Relaxed structures: Na(110) on Ta2C(01−11) (anti-CdI2 structure)

The metal film is strained to fit the substrate, and the learned potential PET-MAD placed it. DFT then relaxed the substrate's upper half and the film's two nearest planes, with the rest of the film rigid.

The strained film alone (40 Na atoms), relaxed in r2SCAN+rVV10:
40
Lattice="1.5514 5.6171 0 -20.1683 5.6171 0 0 0 30.0838" pbc="T T F"
Na -4.744 5.022 15.531
Na -19.755 6.067 15.544
Na -8.739 6.088 15.538
Na -3.474 1.588 15.573
Na -7.503 2.817 15.602
Na -11.635 3.805 15.572
Na -0.751 3.839 15.565
Na -15.742 4.852 15.571
Na -12.955 7.111 15.552
Na -16.936 8.292 15.607
Na -10.826 6.687 18.534
Na -1.511 1.081 18.587
Na -5.522 2.213 18.572
Na -9.575 3.331 18.569
Na -13.64 4.434 18.569
Na -2.749 4.462 18.569
Na -17.682 5.567 18.569
Na -6.766 5.585 18.563
Na -14.879 7.798 18.582
Na -18.912 8.942 18.582
Na -3.521 1.685 21.604
Na -7.554 2.808 21.604
Na -11.588 3.932 21.604
Na -0.728 3.932 21.604
Na -15.622 5.055 21.604
Na -4.762 5.055 21.604
Na -19.655 6.178 21.604
Na -8.796 6.178 21.604
Na -12.829 7.302 21.604
Na -16.863 8.425 21.604
Na -1.504 1.123 24.58
Na -5.538 2.246 24.58
Na -9.571 3.37 24.58
Na -13.605 4.493 24.58
Na -2.745 4.493 24.58
Na -17.639 5.617 24.58
Na -6.779 5.617 24.58
Na -10.812 6.74 24.58
Na -14.846 7.864 24.58
Na -18.88 8.987 24.58

The substrate's slab alone (28 C and 56 Ta atoms), relaxed in r2SCAN+rVV10:
84
Lattice="1.5514 5.6171 0 -20.1683 5.6171 0 0 0 30.0838" pbc="T T F"
C -6.205 2.546 5.5
C -3.103 2.546 5.5
C 0 2.546 5.5
C -17.065 8.163 5.5
C -13.963 8.163 5.5
C -10.86 8.163 5.5
C -7.757 8.163 5.5
Ta -1.551 1.054 5.564
Ta -18.616 6.671 5.564
Ta -15.514 6.671 5.564
Ta -12.411 6.671 5.564
Ta -9.308 6.671 5.564
Ta -6.205 6.671 5.564
Ta -3.102 6.671 5.564
Ta -13.963 4.025 5.847
Ta -10.86 4.025 5.847
Ta -7.757 4.025 5.847
Ta -4.654 4.025 5.847
Ta -1.551 4.025 5.847
Ta -18.617 9.642 5.847
Ta -15.514 9.642 5.847
Ta -6.206 2.325 7.819
Ta -3.103 2.325 7.819
Ta 0 2.325 7.819
Ta -17.066 7.942 7.819
Ta -13.963 7.942 7.819
Ta -10.86 7.942 7.819
Ta -7.757 7.942 7.819
C -10.86 3.856 7.987
C -7.757 3.856 7.987
C -4.654 3.856 7.987
C -1.551 3.856 7.987
C -18.617 9.473 7.987
C -15.514 9.473 7.987
C -12.411 9.473 7.987
Ta -18.617 5.385 8.175
Ta -15.514 5.385 8.175
Ta -12.411 5.385 8.175
Ta -9.309 5.385 8.175
Ta -6.206 5.385 8.175
Ta -3.103 5.385 8.175
Ta 0 5.385 8.175
Ta -10.86 3.613 10.16
Ta -7.757 3.613 10.16
Ta -4.654 3.613 10.16
Ta -1.551 3.613 10.16
Ta -18.617 9.23 10.16
Ta -15.514 9.23 10.16
Ta -12.411 9.23 10.16
C -15.514 5.142 10.347
C -12.411 5.142 10.347
C -9.309 5.142 10.347
C -6.206 5.142 10.347
C -3.103 5.142 10.347
C 0 5.142 10.347
C -17.066 10.759 10.347
Ta -3.103 1.057 10.515
Ta 0 1.056 10.515
Ta -17.065 6.674 10.515
Ta -13.962 6.674 10.515
Ta -10.86 6.674 10.515
Ta -7.757 6.674 10.515
Ta -4.654 6.674 10.515
Ta -15.514 4.973 12.488
Ta -12.411 4.973 12.488
Ta -9.308 4.973 12.488
Ta -6.205 4.973 12.488
Ta -3.103 4.973 12.488
Ta 0 4.973 12.488
Ta -17.065 10.591 12.488
C 0 0.836 12.835
Ta -7.757 2.328 12.77
Ta -4.654 2.328 12.77
Ta -1.552 2.327 12.77
C -17.066 6.453 12.835
C -13.963 6.453 12.835
C -10.86 6.453 12.835
C -7.757 6.453 12.835
C -4.654 6.453 12.835
C -1.551 6.453 12.835
Ta -18.617 7.945 12.77
Ta -15.514 7.945 12.77
Ta -12.411 7.945 12.77
Ta -9.309 7.945 12.77

The strained film alone (40 Na atoms), relaxed in r2SCAN+rVV10:
40
Lattice="1.5514 5.6171 0 -20.1683 5.6171 0 0 0 30.0838" pbc="T T F"
Na -3.525 1.68 15.06
Na -7.559 2.803 15.06
Na -11.593 3.927 15.06
Na -0.733 3.927 15.06
Na -15.627 5.05 15.06
Na -4.767 5.05 15.06
Na -19.66 6.174 15.06
Na -8.8 6.174 15.06
Na -12.834 7.297 15.06
Na -16.868 8.42 15.06
Na -1.509 1.118 18.037
Na -5.542 2.242 18.037
Na -9.576 3.365 18.037
Na -13.61 4.488 18.037
Na -2.75 4.488 18.037
Na -17.643 5.612 18.037
Na -6.783 5.612 18.037
Na -10.817 6.735 18.037
Na -14.851 7.859 18.037
Na -18.884 8.982 18.037
Na -3.525 1.68 21.013
Na -7.559 2.803 21.013
Na -11.593 3.927 21.013
Na -0.733 3.927 21.013
Na -15.627 5.05 21.013
Na -4.767 5.05 21.013
Na -19.66 6.174 21.013
Na -8.8 6.174 21.013
Na -12.834 7.297 21.013
Na -16.868 8.42 21.013
Na -1.509 1.118 23.989
Na -5.542 2.242 23.989
Na -9.576 3.365 23.989
Na -13.61 4.488 23.989
Na -2.75 4.488 23.989
Na -17.643 5.612 23.989
Na -6.783 5.612 23.989
Na -10.817 6.735 23.989
Na -14.851 7.859 23.989
Na -18.884 8.982 23.989
